Relaxed structures from a DFT study of these cases:
- the reaction Hf* + pyridine(g) → Hf(py)* (py = pyridine) at a top Hf atom (originally bonded to 6 F) on HfF4(100)
- the reaction Hf(py)* + 4 F* → Hf vacancy + HfF4(py)(g) (py = pyridine) at a top Hf atom (originally bonded to 6 F) on HfF4(100)
- the reaction Hf* + 4 F* → Hf vacancy + HfF4(g) at a top Hf atom (originally bonded to 6 F) on HfF4(100)
- the reaction Hf* + 4 F* + pyridine(g) → Hf vacancy + HfF4(py)(g) (py = pyridine) at a top Hf atom (originally bonded to 6 F) on HfF4(100)
- the etch reaction HfF4(s) + pyridine(g) → HfF4(py)(g) (py = pyridine) of bulk HfF4 (C2/c)
- a top Hf atom (originally bonded to 6 F) carrying 1 py (py = pyridine) on HfF4(100)

They can include metastable forms and reference structures, such as a clean host or a free molecule. Learned potentials proposed many of the starting structures, and made any amorphous part.

A slab (C5F128H5Hf32N), relaxed in r2SCAN+rVV10 with the first 54 atoms held:
171
Lattice="12.5099 0 0 -3.1301 12.1119 0 0 0 32.5" pbc="T T F"
F 6.862 3.337 6
F -0.847 4.198 6.009
F -0.958 9.393 6
F 3.844 10.254 6.009
F 12.185 1.041 6.611
F 3.534 3.062 6.595
F 4.365 7.097 6.611
F 8.224 9.118 6.595
F 9.27 5.714 6.898
F 1.45 11.769 6.898
F 7.005 0.626 7.086
F -0.815 6.682 7.086
F 9.272 3.13 7.294
F 1.452 9.186 7.294
Hf 7.364 2.529 7.61
Hf 10.753 4.718 7.566
Hf -0.456 8.585 7.61
Hf 2.933 10.774 7.566
F 1.586 2.205 8.095
F 6.276 8.261 8.095
F 4.196 5.037 8.199
F 8.885 11.093 8.199
F 5.468 2.561 8.308
F 10.158 8.617 8.308
F 11.482 2.902 8.389
F 3.661 8.958 8.389
Hf -0.117 1.059 8.47
Hf 3.429 3.119 8.461
Hf 4.573 7.115 8.47
Hf 8.118 9.175 8.461
F 7.421 4.031 8.985
F -0.319 5.206 9.028
F -0.399 10.087 8.985
F 4.371 11.262 9.028
F 1.973 4.347 9.243
F 6.662 10.404 9.243
F 10.512 0.708 9.254
F 3.602 1.217 9.28
F 8.157 1.512 9.276
F 6.129 6.044 9.302
F 2.691 6.764 9.254
F 8.292 7.274 9.28
F 0.337 7.568 9.277
F -1.691 12.1 9.302
F 9.638 5.04 9.384
F 1.818 11.096 9.384
F 0.243 1.979 10.409
F 4.248 3.604 10.396
Hf 7.881 5.522 10.368
Hf 1.084 5.927 10.354
F 4.932 8.034 10.41
F 8.938 9.661 10.396
Hf 0.06 11.578 10.368
Hf 5.774 11.983 10.354
F 7.159 0.312 11.418
F 0.61 4.203 11.447
F 6.288 4.601 11.417
F 2.782 5.403 11.414
F -0.669 6.357 11.407
F -1.536 10.654 11.412
F 7.468 11.458 11.413
F 4.668 0.401 11.497
F 2.289 0.92 11.519
F 9.433 1.512 11.523
F 8.664 3.913 11.465
F 9.349 6.439 11.513
F 6.978 6.979 11.524
F 1.619 7.568 11.512
F 0.839 9.974 11.463
F 5.301 10.258 11.452
F 0.004 0.39 12.345
Hf 0.916 2.275 12.335
Hf 4.385 4.429 12.313
Hf 5.604 8.326 12.335
Hf 9.075 10.484 12.308
F 2.786 3.083 12.356
F 4.694 6.449 12.351
F 7.471 9.141 12.371
F 5.167 2.577 12.746
F 11.421 2.57 12.716
F 3.604 8.633 12.699
F 9.852 8.625 12.734
Hf 5.953 0.712 13.113
F 7.55 2.067 13.119
Hf 9.428 2.87 13.129
F 10.341 4.752 13.089
Hf 10.658 6.768 13.112
F -0.269 8.126 13.069
Hf 1.611 8.922 13.122
F 2.506 10.812 13.066
F 0.899 3.625 13.921
F 5.696 4.776 13.937
F -0.206 5.794 13.938
F 5.578 9.671 13.931
F -2.123 10.812 13.92
F 4.461 11.829 13.938
F 4.009 0.511 13.976
F 9.733 0.98 14.023
F 1.614 1.222 14.026
F 8.092 4.202 14.01
F 3.181 4.904 13.967
F 8.723 6.589 14.016
F 1.917 7.045 14.017
F 0.259 10.22 14.027
F 7.863 10.978 13.965
F 6.29 7.275 14.056
F 6.052 1.427 15.049
F -1.712 7.515 15.035
F 2.371 9.264 15.033
F 10.172 3.187 15.06
Hf 1.448 5.274 15.086
Hf 7.16 5.691 15.1
Hf 6.111 11.326 15.064
Hf -0.667 11.735 15.081
F 2.284 3.645 16.038
F 7.042 9.718 15.997
F 8.308 0.785 16.133
F -0.184 4.425 16.133
F -2.456 12.109 16.12
F 6.767 3.878 16.165
F 8.908 5.199 16.214
F 0.509 6.82 16.178
F -1.099 9.992 16.207
F 4.55 10.471 16.18
F 1.09 11.261 16.184
F 5.439 5.943 16.268
F 2.833 1.154 16.407
F 2.828 6.078 16.39
F 7.529 7.211 16.441
F 7.446 12.111 16.464
Hf 6.867 1.992 16.982
Hf 10.469 4.105 16.975
Hf -0.935 8.066 16.973
Hf 2.644 10.147 16.977
F 4.868 2.423 17.145
F 3.615 8.321 17.122
F 9.555 8.457 17.053
F 11.52 2.28 17.161
F 6.199 0.054 17.333
F 8.797 2.892 17.285
F 10.887 6.121 17.34
F 0.948 8.97 17.255
Hf 12.027 0.435 17.829
Hf 7.631 8.845 17.832
Hf 2.838 2.656 17.862
Hf 4.236 6.502 17.901
F 3.777 4.492 18.043
F 8.971 10.564 18.119
F 5.83 7.789 18.16
F 1.31 1.118 18.385
F 1.34 3.675 18.479
H 7.351 5.812 18.509
F 6.516 10.252 18.511
F -0.998 8.243 18.84
F 6.879 2.132 18.859
F 10.524 4.058 18.859
F 2.711 10.102 18.852
F 3.02 6.844 19.302
C 6.896 5.375 19.388
F 8.248 8.01 19.416
F 11.155 0.718 19.465
F 3.577 2.106 19.514
N 5.568 5.532 19.519
H 8.729 4.596 20.152
C 7.665 4.697 20.313
C 4.965 4.991 20.594
H 3.894 5.131 20.664
C 7.038 4.143 21.417
C 5.666 4.295 21.558
H 7.61 3.592 22.152
H 5.132 3.871 22.397

A slab (C5F128H5Hf32N), relaxed in r2SCAN+rVV10 with the first 54 atoms held:
171
Lattice="12.5099 0 0 -3.1301 12.1119 0 0 0 32.5" pbc="T T F"
F 6.862 3.337 6
F -0.847 4.198 6.009
F -0.958 9.393 6
F 3.844 10.254 6.009
F 12.185 1.041 6.611
F 3.534 3.062 6.595
F 4.365 7.097 6.611
F 8.224 9.118 6.595
F 9.27 5.714 6.898
F 1.45 11.769 6.898
F 7.005 0.626 7.086
F -0.815 6.682 7.086
F 9.272 3.13 7.294
F 1.452 9.186 7.294
Hf 7.364 2.529 7.61
Hf 10.753 4.718 7.566
Hf -0.456 8.585 7.61
Hf 2.933 10.774 7.566
F 1.586 2.205 8.095
F 6.276 8.261 8.095
F 4.196 5.037 8.199
F 8.885 11.093 8.199
F 5.468 2.561 8.308
F 10.158 8.617 8.308
F 11.482 2.902 8.389
F 3.661 8.958 8.389
Hf -0.117 1.059 8.47
Hf 3.429 3.119 8.461
Hf 4.573 7.115 8.47
Hf 8.118 9.175 8.461
F 7.421 4.031 8.985
F -0.319 5.206 9.028
F -0.399 10.087 8.985
F 4.371 11.262 9.028
F 1.973 4.347 9.243
F 6.662 10.404 9.243
F 10.512 0.708 9.254
F 3.602 1.217 9.28
F 8.157 1.512 9.276
F 6.129 6.044 9.302
F 2.691 6.764 9.254
F 8.292 7.274 9.28
F 0.337 7.568 9.277
F -1.691 12.1 9.302
F 9.638 5.04 9.384
F 1.818 11.096 9.384
F 0.243 1.979 10.409
F 4.248 3.604 10.396
Hf 7.881 5.522 10.368
Hf 1.084 5.927 10.354
F 4.932 8.034 10.41
F 8.938 9.661 10.396
Hf 0.06 11.578 10.368
Hf 5.774 11.983 10.354
F 7.156 0.317 11.412
F 0.61 4.203 11.448
F 6.288 4.601 11.418
F 2.782 5.401 11.413
F -0.667 6.359 11.413
F -1.535 10.655 11.412
F 7.469 11.457 11.413
F 4.665 0.403 11.495
F 2.288 0.921 11.519
F 9.431 1.509 11.527
F 8.664 3.911 11.464
F 9.35 6.441 11.513
F 6.979 6.979 11.524
F 1.619 7.565 11.515
F 0.838 9.968 11.454
F 5.299 10.26 11.453
F 0.003 0.391 12.346
Hf 0.915 2.275 12.334
Hf 4.385 4.429 12.314
F 4.693 6.448 12.348
Hf 5.603 8.325 12.335
Hf 9.077 10.484 12.309
F 2.786 3.082 12.359
F 7.471 9.14 12.37
F 5.171 2.577 12.746
F 11.42 2.57 12.714
F 3.603 8.63 12.704
F 9.854 8.627 12.737
F 2.51 10.812 13.048
Hf 5.956 0.71 13.106
F 7.552 2.067 13.124
Hf 9.429 2.873 13.13
F 10.342 4.753 13.083
Hf 10.656 6.768 13.117
F -0.27 8.125 13.081
Hf 1.607 8.924 13.117
F 0.894 3.622 13.923
F 5.691 4.778 13.94
F 5.58 9.667 13.932
F -2.127 10.819 13.923
F 4.468 11.825 13.93
F 4.015 0.519 13.977
F 9.736 0.984 14.03
F 1.616 1.225 14.027
F 8.092 4.207 14.006
F 3.176 4.907 13.965
F -0.213 5.792 13.95
F 8.721 6.591 14.015
F 1.915 7.047 14.029
F 0.254 10.24 14.006
F 7.864 10.977 13.965
F 6.286 7.273 14.055
F 6.062 1.409 15.048
F -1.718 7.512 15.043
F 2.349 9.287 15.018
F 10.177 3.197 15.059
Hf 1.444 5.267 15.088
Hf 7.159 5.694 15.104
Hf 6.116 11.322 15.06
Hf -0.664 11.743 15.084
F 2.299 3.632 16.031
F 7.039 9.72 16.002
F 8.315 0.765 16.137
F -2.444 12.108 16.129
F 6.772 3.864 16.151
F -0.174 4.42 16.152
F 8.906 5.199 16.215
F 0.519 6.831 16.181
F -1.097 9.982 16.194
F 4.548 10.464 16.177
F 1.088 11.265 16.184
F 5.443 5.935 16.284
F 2.842 1.159 16.419
F 2.814 6.018 16.418
F 7.532 7.211 16.433
F 7.458 12.107 16.462
Hf 6.877 1.974 16.967
Hf 10.464 4.111 16.982
Hf -0.929 8.065 16.978
F 3.548 8.292 17.018
Hf 2.643 10.145 16.966
F 4.885 2.428 17.12
F 9.559 8.44 17.08
F 11.5 2.284 17.183
F 6.197 0.05 17.343
F 8.793 2.884 17.266
F 10.9 6.119 17.343
F 0.941 8.989 17.278
Hf 12.034 0.435 17.833
Hf 7.636 8.844 17.828
Hf 2.883 2.686 17.866
Hf 4.213 6.541 17.892
F 5.756 7.919 18.025
F 3.917 4.503 18.104
F 9.01 10.56 18.116
F 1.289 1.199 18.365
H 6.651 4.656 18.436
F 1.438 3.767 18.5
F 6.583 10.278 18.553
F 6.896 2.142 18.845
F -0.995 8.241 18.846
F 2.805 10.054 18.836
F 10.463 4.063 18.866
F 2.95 6.923 19.241
C 6.59 5.097 19.423
F 8.122 7.895 19.395
F 11.192 0.699 19.488
F 3.606 2.025 19.479
N 5.559 5.927 19.635
H 8.342 4.13 20.165
C 7.529 4.806 20.392
C 5.428 6.503 20.841
H 4.577 7.159 20.969
C 7.398 5.409 21.634
C 6.329 6.265 21.861
H 8.122 5.214 22.415
H 6.19 6.753 22.816
